Relaxed structures from a DFT study of a neutral Ge atom on Si's site in H-covered Si(001)-2×1, strained by +3.0% in its plane

They can include metastable forms and reference structures, such as a clean host or a free molecule. Learned potentials proposed many of the starting structures, and made any amorphous part.

A slab (GeH48Si223), relaxed in r2SCAN+rVV10 with the first 64 atoms held:
272
Lattice="15.836 0 0 0 15.836 0 0 0 32.5" pbc="T T F"
H 1.154 1.98 6
H 2.805 1.98 6
H 5.113 1.98 6
H 6.764 1.98 6
H 9.072 1.98 6
H 10.723 1.98 6
H 13.031 1.98 6
H 14.682 1.98 6
H 1.154 5.939 6
H 2.805 5.939 6
H 5.113 5.939 6
H 6.764 5.939 6
H 9.072 5.939 6
H 10.723 5.939 6
H 13.031 5.939 6
H 14.682 5.939 6
H 1.154 9.898 6
H 2.805 9.898 6
H 5.113 9.898 6
H 6.764 9.898 6
H 9.072 9.898 6
H 10.723 9.898 6
H 13.031 9.898 6
H 14.682 9.898 6
H 1.154 13.857 6
H 2.805 13.857 6
H 5.113 13.857 6
H 6.764 13.857 6
H 9.072 13.857 6
H 10.723 13.857 6
H 13.031 13.857 6
H 14.682 13.857 6
Si 0 1.98 6.942
Si 3.959 1.98 6.942
Si 7.918 1.98 6.942
Si 11.877 1.98 6.942
Si 0 5.939 6.942
Si 3.959 5.939 6.942
Si 7.918 5.939 6.942
Si 11.877 5.939 6.942
Si 0 9.898 6.942
Si 3.959 9.898 6.942
Si 7.918 9.898 6.942
Si 11.877 9.898 6.942
Si 0 13.857 6.942
Si 3.959 13.857 6.942
Si 7.918 13.857 6.942
Si 11.877 13.857 6.942
Si 0 0 8.273
Si 3.959 0 8.273
Si 7.918 0 8.273
Si 11.877 0 8.273
Si 0 3.959 8.273
Si 3.959 3.959 8.273
Si 7.918 3.959 8.273
Si 11.877 3.959 8.273
Si 0 7.918 8.273
Si 3.959 7.918 8.273
Si 7.918 7.918 8.273
Si 11.877 7.918 8.273
Si 0 11.877 8.273
Si 3.959 11.877 8.273
Si 7.918 11.877 8.273
Si 11.877 11.877 8.273
Si 1.98 0 9.597
Si 5.938 0 9.604
Si 9.898 0 9.597
Si 13.857 0 9.604
Si 1.98 3.959 9.597
Si 5.938 3.959 9.604
Si 9.898 3.959 9.598
Si 13.857 3.959 9.604
Si 1.98 7.918 9.597
Si 5.938 7.918 9.604
Si 9.898 7.918 9.597
Si 13.857 7.918 9.604
Si 1.979 11.877 9.597
Si 5.938 11.877 9.604
Si 9.898 11.877 9.597
Si 13.857 11.877 9.604
Si 1.98 1.98 10.922
Si 5.938 1.98 10.935
Si 9.898 1.98 10.923
Si 13.857 1.98 10.935
Si 1.98 5.938 10.922
Si 5.939 5.939 10.935
Si 9.898 5.939 10.923
Si 13.857 5.938 10.935
Si 1.979 9.897 10.923
Si 5.938 9.897 10.935
Si 9.897 9.897 10.923
Si 13.857 9.897 10.935
Si 1.98 13.857 10.921
Si 5.938 13.857 10.935
Si 9.897 13.857 10.922
Si 13.857 13.857 10.935
Si 0.008 1.98 12.257
Si 3.952 1.98 12.257
Si 7.925 1.979 12.257
Si 11.87 1.98 12.257
Si 0.008 5.938 12.257
Si 3.952 5.939 12.257
Si 7.925 5.938 12.257
Si 11.87 5.939 12.257
Si 0.007 9.897 12.257
Si 3.951 9.898 12.257
Si 7.925 9.897 12.257
Si 11.87 9.898 12.257
Si 0.008 13.856 12.256
Si 3.951 13.857 12.256
Si 7.925 13.856 12.256
Si 11.87 13.857 12.256
Si 0.011 -0.001 13.584
Si 3.948 0 13.584
Si 7.928 0 13.585
Si 11.867 0 13.585
Si 0.011 3.959 13.586
Si 3.949 3.96 13.585
Si 7.928 3.959 13.585
Si 11.867 3.959 13.585
Si 0.01 7.917 13.585
Si 3.949 7.918 13.585
Si 7.928 7.918 13.585
Si 11.867 7.918 13.585
Si 0.011 11.877 13.584
Si 3.948 11.878 13.584
Si 7.928 11.877 13.585
Si 11.867 11.877 13.585
Si 1.98 0 14.938
Si 5.937 -0.001 14.888
Si 9.898 0 14.936
Si 13.858 -0.001 14.888
Si 1.98 3.959 14.938
Si 5.938 3.959 14.89
Si 9.898 3.959 14.937
Si 13.857 3.959 14.89
Si 1.98 7.918 14.938
Si 5.938 7.918 14.89
Si 9.898 7.918 14.937
Si 13.857 7.918 14.89
Si 1.979 11.877 14.938
Si 5.937 11.878 14.888
Si 9.897 11.877 14.936
Si 13.858 11.878 14.888
Si 5.937 1.978 16.205
Si 13.859 1.978 16.205
Si 5.939 5.939 16.209
Si 13.856 5.939 16.209
Si 5.937 9.899 16.205
Si 13.858 9.899 16.205
Si 5.938 13.857 16.207
Si 13.857 13.856 16.207
Si 1.98 1.98 16.277
Si 9.898 1.979 16.275
Si 1.98 5.939 16.277
Si 9.898 5.939 16.276
Si 1.98 9.897 16.277
Si 9.898 9.898 16.275
Si 1.98 13.857 16.276
Si 9.897 13.857 16.276
Si 3.996 1.98 17.571
Si 7.878 1.977 17.566
Si 11.917 1.976 17.566
Si 15.799 1.98 17.571
Si 3.997 5.938 17.572
Si 7.882 5.939 17.571
Si 11.913 5.938 17.571
Si 15.799 5.939 17.572
Si 3.996 9.897 17.571
Si 7.878 9.901 17.566
Si 11.917 9.901 17.566
Si 15.799 9.897 17.571
Si 3.996 13.857 17.57
Si 7.88 13.857 17.569
Si 11.914 13.856 17.569
Si 15.799 13.857 17.57
Si 4.009 0 18.899
Si 7.867 -0.001 18.898
Si 11.928 -0.001 18.898
Si 15.786 0 18.899
Si 4.011 3.959 18.901
Si 7.864 3.955 18.894
Si 11.931 3.954 18.894
Si 15.785 3.959 18.901
Si 4.011 7.918 18.901
Si 7.864 7.923 18.894
Si 11.931 7.923 18.894
Si 15.785 7.918 18.901
Si 4.009 11.877 18.899
Si 7.867 11.878 18.898
Si 11.928 11.878 18.898
Si 15.786 11.877 18.899
Si 1.98 0 20.115
Si 9.898 3.929 20.096
Si 1.98 3.959 20.115
Si 1.98 7.918 20.115
Si 9.898 7.948 20.096
Si 1.979 11.877 20.115
Si 9.897 11.881 20.114
Si 9.897 15.832 20.114
Si 5.939 0 20.336
Si 13.856 0 20.335
Si 5.94 3.959 20.339
Si 13.855 3.959 20.339
Si 5.94 7.918 20.339
Si 13.855 7.918 20.339
Si 5.939 11.877 20.336
Si 13.856 11.877 20.335
Si 1.98 1.979 21.4
Si 9.897 1.971 21.4
Si 1.98 5.938 21.399
Ge 9.898 5.939 21.397
Si 1.98 9.898 21.4
Si 9.898 9.906 21.4
Si 1.98 13.857 21.399
Si 9.897 13.857 21.399
Si 5.939 1.979 21.71
Si 13.856 1.979 21.709
Si 5.937 5.939 21.716
Si 13.858 5.939 21.716
Si 5.939 9.898 21.71
Si 13.856 9.898 21.709
Si 5.939 13.856 21.708
Si 13.856 13.856 21.708
Si 0.133 1.979 22.892
Si 3.826 1.979 22.892
Si 8.052 1.979 22.893
Si 11.743 1.979 22.893
Si 0.136 5.938 22.891
Si 3.823 5.938 22.892
Si 8.03 5.938 22.929
Si 11.765 5.938 22.929
Si 0.133 9.898 22.892
Si 3.826 9.898 22.892
Si 8.052 9.897 22.893
Si 11.743 9.898 22.893
Si 0.133 13.856 22.891
Si 3.826 13.856 22.891
Si 8.051 13.856 22.892
Si 11.744 13.856 22.891
Si 0.77 0 24.067
Si 3.189 0 24.067
Si 8.688 -0.001 24.068
Si 11.107 -0.001 24.068
Si 0.771 3.958 24.067
Si 3.189 3.958 24.068
Si 8.687 3.954 24.081
Si 11.109 3.954 24.081
Si 0.77 7.918 24.068
Si 3.189 7.918 24.067
Si 8.687 7.923 24.082
Si 11.109 7.923 24.081
Si 0.77 11.877 24.067
Si 3.189 11.877 24.067
Si 8.688 11.878 24.068
Si 11.107 11.877 24.068
H 0.275 -0.001 25.477
H 3.684 -0.001 25.477
H 11.602 -0.001 25.477
H 8.198 3.928 25.493
H 11.598 3.929 25.493
H 0.274 3.958 25.477
H 3.685 3.959 25.477
H 0.274 7.918 25.477
H 3.685 7.918 25.476
H 8.198 7.947 25.493
H 11.598 7.948 25.493
H 0.275 11.877 25.477
H 3.684 11.878 25.477
H 8.193 11.877 25.477
H 11.602 11.878 25.477
H 8.193 15.834 25.477

A slab (GeH48Si223), relaxed in r2SCAN+rVV10 with the first 64 atoms held:
272
Lattice="15.836 0 0 0 15.836 0 0 0 32.5" pbc="T T F"
H 1.154 1.98 6
H 2.805 1.98 6
H 5.113 1.98 6
H 6.764 1.98 6
H 9.072 1.98 6
H 10.723 1.98 6
H 13.031 1.98 6
H 14.682 1.98 6
H 1.154 5.939 6
H 2.805 5.939 6
H 5.113 5.939 6
H 6.764 5.939 6
H 9.072 5.939 6
H 10.723 5.939 6
H 13.031 5.939 6
H 14.682 5.939 6
H 1.154 9.898 6
H 2.805 9.898 6
H 5.113 9.898 6
H 6.764 9.898 6
H 9.072 9.898 6
H 10.723 9.898 6
H 13.031 9.898 6
H 14.682 9.898 6
H 1.154 13.857 6
H 2.805 13.857 6
H 5.113 13.857 6
H 6.764 13.857 6
H 9.072 13.857 6
H 10.723 13.857 6
H 13.031 13.857 6
H 14.682 13.857 6
Si 0 1.98 6.942
Si 3.959 1.98 6.942
Si 7.918 1.98 6.942
Si 11.877 1.98 6.942
Si 0 5.939 6.942
Si 3.959 5.939 6.942
Si 7.918 5.939 6.942
Si 11.877 5.939 6.942
Si 0 9.898 6.942
Si 3.959 9.898 6.942
Si 7.918 9.898 6.942
Si 11.877 9.898 6.942
Si 0 13.857 6.942
Si 3.959 13.857 6.942
Si 7.918 13.857 6.942
Si 11.877 13.857 6.942
Si 0 0 8.273
Si 3.959 0 8.273
Si 7.918 0 8.273
Si 11.877 0 8.273
Si 0 3.959 8.273
Si 3.959 3.959 8.273
Si 7.918 3.959 8.273
Si 11.877 3.959 8.273
Si 0 7.918 8.273
Si 3.959 7.918 8.273
Si 7.918 7.918 8.273
Si 11.877 7.918 8.273
Si 0 11.877 8.273
Si 3.959 11.877 8.273
Si 7.918 11.877 8.273
Si 11.877 11.877 8.273
Si 1.98 0 9.597
Si 5.939 0 9.604
Si 9.897 0 9.597
Si 13.857 0 9.603
Si 1.98 3.959 9.598
Si 5.939 3.959 9.604
Si 9.898 3.959 9.598
Si 13.857 3.959 9.604
Si 1.98 7.918 9.598
Si 5.939 7.918 9.604
Si 9.898 7.918 9.598
Si 13.857 7.918 9.604
Si 1.979 11.877 9.598
Si 5.938 11.877 9.604
Si 9.897 11.877 9.598
Si 13.856 11.877 9.604
Si 1.98 1.979 10.923
Si 5.939 1.979 10.935
Si 9.897 1.979 10.923
Si 13.856 1.979 10.934
Si 1.98 5.938 10.923
Si 5.939 5.939 10.935
Si 9.897 5.939 10.923
Si 13.857 5.938 10.934
Si 1.98 9.898 10.923
Si 5.939 9.897 10.935
Si 9.897 9.898 10.923
Si 13.856 9.898 10.934
Si 1.98 13.857 10.923
Si 5.938 13.857 10.935
Si 9.897 13.857 10.923
Si 13.856 13.857 10.934
Si 0.007 1.978 12.256
Si 3.952 1.98 12.257
Si 7.925 1.979 12.257
Si 11.87 1.979 12.256
Si 0.007 5.938 12.256
Si 3.952 5.939 12.257
Si 7.925 5.938 12.257
Si 11.87 5.939 12.257
Si 0.007 9.898 12.256
Si 3.952 9.898 12.257
Si 7.925 9.898 12.257
Si 11.87 9.898 12.257
Si 0.007 13.857 12.256
Si 3.952 13.857 12.257
Si 7.925 13.857 12.257
Si 11.87 13.858 12.256
Si 0.01 0 13.586
Si 3.949 0 13.586
Si 7.928 0 13.586
Si 11.867 0 13.586
Si 0.009 3.958 13.584
Si 3.949 3.959 13.585
Si 7.928 3.959 13.585
Si 11.868 3.958 13.584
Si 0.01 7.918 13.585
Si 3.949 7.918 13.585
Si 7.928 7.918 13.585
Si 11.867 7.918 13.585
Si 0.009 11.878 13.584
Si 3.949 11.877 13.585
Si 7.928 11.877 13.585
Si 11.868 11.878 13.584
Si 1.98 0 14.938
Si 5.938 0 14.891
Si 9.897 0 14.938
Si 13.857 0 14.891
Si 1.978 3.957 14.934
Si 5.939 3.959 14.891
Si 9.899 3.957 14.935
Si 13.857 3.959 14.89
Si 1.979 7.918 14.936
Si 5.939 7.918 14.89
Si 9.898 7.918 14.937
Si 13.857 7.918 14.89
Si 1.978 11.879 14.934
Si 5.938 11.877 14.891
Si 9.899 11.879 14.935
Si 13.856 11.877 14.89
Si 5.939 1.98 16.21
Si 13.857 1.98 16.209
Si 5.939 5.939 16.209
Si 13.857 5.938 16.208
Si 5.939 9.897 16.209
Si 13.856 9.898 16.208
Si 5.938 13.856 16.21
Si 13.856 13.856 16.209
Si 1.98 1.98 16.276
Si 9.897 1.98 16.276
Si 1.977 5.936 16.272
Si 9.9 5.936 16.272
Si 1.977 9.9 16.272
Si 9.9 9.9 16.272
Si 1.98 13.856 16.276
Si 9.897 13.856 16.276
Si 3.996 1.98 17.572
Si 7.881 1.98 17.572
Si 11.914 1.98 17.571
Si 15.8 1.98 17.57
Si 3.992 5.935 17.566
Si 7.886 5.935 17.566
Si 11.914 5.938 17.571
Si 15.799 5.938 17.57
Si 3.991 9.901 17.566
Si 7.886 9.901 17.566
Si 11.914 9.897 17.571
Si 15.799 9.898 17.57
Si 3.996 13.856 17.572
Si 7.881 13.856 17.572
Si 11.914 13.856 17.571
Si 15.799 13.856 17.57
Si 4.009 0 18.901
Si 7.868 0 18.901
Si 11.927 0 18.899
Si 15.786 0 18.898
Si 4.009 3.959 18.901
Si 7.868 3.959 18.902
Si 11.927 3.959 18.899
Si 15.786 3.959 18.899
Si 3.982 7.918 18.88
Si 7.895 7.918 18.88
Si 11.931 7.918 18.9
Si 15.782 7.918 18.9
Si 4.009 11.877 18.901
Si 7.868 11.877 18.901
Si 11.927 11.877 18.899
Si 15.786 11.877 18.899
Si 1.979 0 20.116
Si 9.898 0 20.116
Si 1.979 3.959 20.117
Si 9.898 3.959 20.117
Si 1.972 7.918 20.118
Si 9.905 7.918 20.118
Si 1.979 11.877 20.117
Si 9.898 11.877 20.117
Si 5.939 0 20.339
Si 13.857 0 20.333
Si 5.939 3.952 20.34
Si 13.857 3.959 20.335
Ge 5.939 7.918 20.342
Si 13.857 7.918 20.336
Si 5.939 11.884 20.34
Si 13.857 11.877 20.335
Si 1.979 1.979 21.401
Si 9.898 1.979 21.401
Si 1.981 5.937 21.402
Si 9.896 5.937 21.403
Si 1.981 9.899 21.402
Si 9.896 9.899 21.403
Si 1.979 13.857 21.401
Si 9.898 13.857 21.401
Si 5.939 1.976 21.713
Si 13.856 1.979 21.706
Si 5.939 5.909 21.735
Si 13.857 5.939 21.708
Si 5.939 9.927 21.735
Si 13.856 9.897 21.708
Si 5.939 13.86 21.713
Si 13.856 13.857 21.706
Si 0.131 1.978 22.891
Si 3.824 1.979 22.895
Si 8.053 1.979 22.896
Si 11.746 1.978 22.891
Si 0.133 5.938 22.893
Si 3.822 5.932 22.903
Si 8.055 5.932 22.903
Si 11.745 5.938 22.893
Si 0.133 9.898 22.893
Si 3.822 9.904 22.903
Si 8.055 9.904 22.903
Si 11.744 9.898 22.893
Si 0.131 13.857 22.891
Si 3.824 13.857 22.895
Si 8.053 13.857 22.896
Si 11.746 13.857 22.891
Si 0.767 0 24.068
Si 3.185 0 24.07
Si 8.691 0 24.07
Si 11.11 0 24.068
Si 0.763 3.956 24.07
Si 3.18 3.954 24.076
Si 8.697 3.954 24.076
Si 11.115 3.956 24.07
Si 0.77 7.918 24.068
Si 3.189 7.918 24.071
Si 8.688 7.918 24.072
Si 11.107 7.918 24.069
Si 0.762 11.879 24.07
Si 3.18 11.882 24.076
Si 8.697 11.882 24.077
Si 11.115 11.879 24.07
H 0.27 0 25.477
H 3.679 0 25.479
H 8.197 -0.001 25.48
H 11.607 0 25.477
H 8.205 3.95 25.487
H 0.262 3.955 25.477
H 3.673 3.95 25.486
H 11.616 3.956 25.477
H 0.274 7.918 25.477
H 3.681 7.918 25.482
H 8.196 7.917 25.483
H 11.603 7.918 25.478
H 0.261 11.88 25.477
H 3.673 11.885 25.486
H 8.205 11.885 25.487
H 11.615 11.879 25.477

A slab (GeH48Si223), relaxed in r2SCAN+rVV10 with the first 64 atoms held:
272
Lattice="15.836 0 0 0 15.836 0 0 0 32.5" pbc="T T F"
H 1.154 1.98 6
H 2.805 1.98 6
H 5.113 1.98 6
H 6.764 1.98 6
H 9.072 1.98 6
H 10.723 1.98 6
H 13.031 1.98 6
H 14.682 1.98 6
H 1.154 5.939 6
H 2.805 5.939 6
H 5.113 5.939 6
H 6.764 5.939 6
H 9.072 5.939 6
H 10.723 5.939 6
H 13.031 5.939 6
H 14.682 5.939 6
H 1.154 9.898 6
H 2.805 9.898 6
H 5.113 9.898 6
H 6.764 9.898 6
H 9.072 9.898 6
H 10.723 9.898 6
H 13.031 9.898 6
H 14.682 9.898 6
H 1.154 13.857 6
H 2.805 13.857 6
H 5.113 13.857 6
H 6.764 13.857 6
H 9.072 13.857 6
H 10.723 13.857 6
H 13.031 13.857 6
H 14.682 13.857 6
Si 0 1.98 6.942
Si 3.959 1.98 6.942
Si 7.918 1.98 6.942
Si 11.877 1.98 6.942
Si 0 5.939 6.942
Si 3.959 5.939 6.942
Si 7.918 5.939 6.942
Si 11.877 5.939 6.942
Si 0 9.898 6.942
Si 3.959 9.898 6.942
Si 7.918 9.898 6.942
Si 11.877 9.898 6.942
Si 0 13.857 6.942
Si 3.959 13.857 6.942
Si 7.918 13.857 6.942
Si 11.877 13.857 6.942
Si 0 0 8.273
Si 3.959 0 8.273
Si 7.918 0 8.273
Si 11.877 0 8.273
Si 0 3.959 8.273
Si 3.959 3.959 8.273
Si 7.918 3.959 8.273
Si 11.877 3.959 8.273
Si 0 7.918 8.273
Si 3.959 7.918 8.273
Si 7.918 7.918 8.273
Si 11.877 7.918 8.273
Si 0 11.877 8.273
Si 3.959 11.877 8.273
Si 7.918 11.877 8.273
Si 11.877 11.877 8.273
Si 1.98 0 9.596
Si 5.939 0 9.604
Si 9.898 0 9.597
Si 13.856 0 9.604
Si 1.98 3.959 9.597
Si 5.939 3.959 9.604
Si 9.898 3.959 9.598
Si 13.857 3.959 9.604
Si 1.98 7.918 9.597
Si 5.939 7.918 9.604
Si 9.898 7.918 9.598
Si 13.856 7.918 9.604
Si 1.979 11.877 9.597
Si 5.938 11.877 9.604
Si 9.898 11.877 9.598
Si 13.856 11.877 9.604
Si 1.98 1.979 10.921
Si 5.939 1.98 10.935
Si 9.898 1.979 10.923
Si 13.856 1.979 10.935
Si 1.98 5.938 10.922
Si 5.939 5.939 10.935
Si 9.898 5.939 10.923
Si 13.857 5.938 10.935
Si 1.979 9.898 10.922
Si 5.939 9.898 10.935
Si 9.897 9.898 10.923
Si 13.856 9.898 10.935
Si 1.98 13.857 10.921
Si 5.939 13.857 10.935
Si 9.897 13.857 10.923
Si 13.856 13.857 10.935
Si 0.008 1.979 12.256
Si 3.951 1.979 12.256
Si 7.926 1.979 12.257
Si 11.869 1.98 12.257
Si 0.008 5.938 12.256
Si 3.951 5.939 12.256
Si 7.925 5.938 12.257
Si 11.87 5.939 12.257
Si 0.008 9.898 12.256
Si 3.951 9.898 12.257
Si 7.925 9.897 12.257
Si 11.87 9.898 12.257
Si 0.008 13.857 12.256
Si 3.951 13.858 12.256
Si 7.926 13.856 12.257
Si 11.869 13.857 12.257
Si 0.01 0 13.585
Si 3.949 0 13.585
Si 7.928 0 13.586
Si 11.867 0 13.586
Si 0.012 3.958 13.584
Si 3.948 3.958 13.584
Si 7.928 3.959 13.586
Si 11.867 3.959 13.586
Si 0.011 7.918 13.585
Si 3.948 7.918 13.585
Si 7.928 7.918 13.585
Si 11.867 7.918 13.586
Si 0.011 11.878 13.584
Si 3.948 11.878 13.584
Si 7.928 11.877 13.586
Si 11.867 11.877 13.586
Si 1.98 0 14.937
Si 5.938 0 14.89
Si 9.898 0 14.938
Si 13.857 0 14.89
Si 1.98 3.959 14.937
Si 5.937 3.957 14.888
Si 9.898 3.96 14.938
Si 13.859 3.957 14.888
Si 1.98 7.918 14.937
Si 5.938 7.918 14.89
Si 9.898 7.918 14.937
Si 13.857 7.918 14.89
Si 1.979 11.877 14.937
Si 5.937 11.879 14.888
Si 9.897 11.876 14.938
Si 13.858 11.879 14.888
Si 5.938 1.979 16.208
Si 13.857 1.979 16.208
Si 5.936 5.936 16.205
Si 13.86 5.936 16.205
Si 5.936 9.9 16.205
Si 13.86 9.9 16.205
Si 5.938 13.857 16.208
Si 13.857 13.857 16.208
Si 1.98 1.979 16.276
Si 9.898 1.98 16.277
Si 1.98 5.938 16.276
Si 9.898 5.94 16.277
Si 1.98 9.898 16.276
Si 9.898 9.896 16.277
Si 1.98 13.857 16.276
Si 9.897 13.856 16.277
Si 3.996 1.979 17.571
Si 7.881 1.98 17.571
Si 11.914 1.98 17.571
Si 15.799 1.979 17.571
Si 3.996 5.938 17.571
Si 7.876 5.936 17.566
Si 11.919 5.935 17.566
Si 15.8 5.938 17.571
Si 3.996 9.898 17.571
Si 7.876 9.901 17.566
Si 11.919 9.9 17.566
Si 15.8 9.898 17.571
Si 3.996 13.857 17.571
Si 7.881 13.856 17.571
Si 11.914 13.856 17.571
Si 15.799 13.857 17.571
Si 4.009 0 18.9
Si 7.868 0 18.9
Si 11.927 0 18.9
Si 15.786 0 18.9
Si 4.009 3.959 18.899
Si 7.867 3.959 18.901
Si 11.928 3.959 18.901
Si 15.786 3.959 18.899
Si 4.006 7.918 18.9
Si 7.839 7.918 18.883
Si 11.956 7.918 18.882
Si 15.789 7.918 18.9
Si 4.009 11.877 18.899
Si 7.867 11.877 18.9
Si 11.928 11.877 18.9
Si 15.786 11.877 18.899
Si 1.98 0 20.116
Si 9.897 0 20.116
Si 1.98 3.959 20.115
Si 9.898 3.951 20.117
Si 1.98 7.918 20.116
Ge 9.898 7.918 20.116
Si 1.98 11.877 20.115
Si 9.897 11.885 20.117
Si 5.939 0 20.337
Si 13.856 0 20.336
Si 5.938 3.958 20.337
Si 13.857 3.958 20.337
Si 5.932 7.918 20.338
Si 13.864 7.918 20.338
Si 5.938 11.878 20.337
Si 13.857 11.878 20.336
Si 1.98 1.979 21.4
Si 9.897 1.975 21.401
Si 1.98 5.938 21.4
Si 9.898 5.91 21.423
Si 1.98 9.898 21.4
Si 9.897 9.926 21.422
Si 1.98 13.857 21.4
Si 9.897 13.861 21.401
Si 5.939 1.979 21.71
Si 13.856 1.979 21.71
Si 5.939 5.937 21.711
Si 13.856 5.937 21.711
Si 5.939 9.899 21.711
Si 13.856 9.899 21.711
Si 5.939 13.857 21.71
Si 13.856 13.857 21.71
Si 0.133 1.979 22.892
Si 3.826 1.979 22.892
Si 8.052 1.978 22.894
Si 11.744 1.978 22.894
Si 0.134 5.938 22.892
Si 3.825 5.938 22.892
Si 8.048 5.932 22.904
Si 11.748 5.932 22.904
Si 0.134 9.898 22.892
Si 3.825 9.898 22.892
Si 8.047 9.904 22.904
Si 11.748 9.904 22.903
Si 0.133 13.857 22.892
Si 3.826 13.857 22.892
Si 8.052 13.857 22.894
Si 11.744 13.857 22.894
Si 0.77 0 24.068
Si 3.189 0 24.068
Si 8.688 0 24.07
Si 11.107 0 24.069
Si 0.77 3.958 24.068
Si 3.189 3.958 24.068
Si 8.687 3.953 24.079
Si 11.108 3.953 24.079
Si 0.77 7.918 24.067
Si 3.189 7.918 24.067
Si 8.688 7.918 24.068
Si 11.107 7.918 24.068
Si 0.77 11.877 24.068
Si 3.189 11.877 24.068
Si 8.687 11.883 24.079
Si 11.108 11.883 24.079
H 0.275 0 25.477
H 3.684 0 25.477
H 8.192 -0.001 25.479
H 11.603 0 25.479
H 8.194 3.941 25.489
H 11.602 3.941 25.489
H 0.275 3.958 25.477
H 3.685 3.958 25.477
H 0.275 7.918 25.477
H 3.684 7.918 25.477
H 8.197 7.917 25.479
H 11.598 7.918 25.479
H 0.274 11.877 25.477
H 3.684 11.877 25.478
H 8.194 11.893 25.489
H 11.602 11.894 25.489
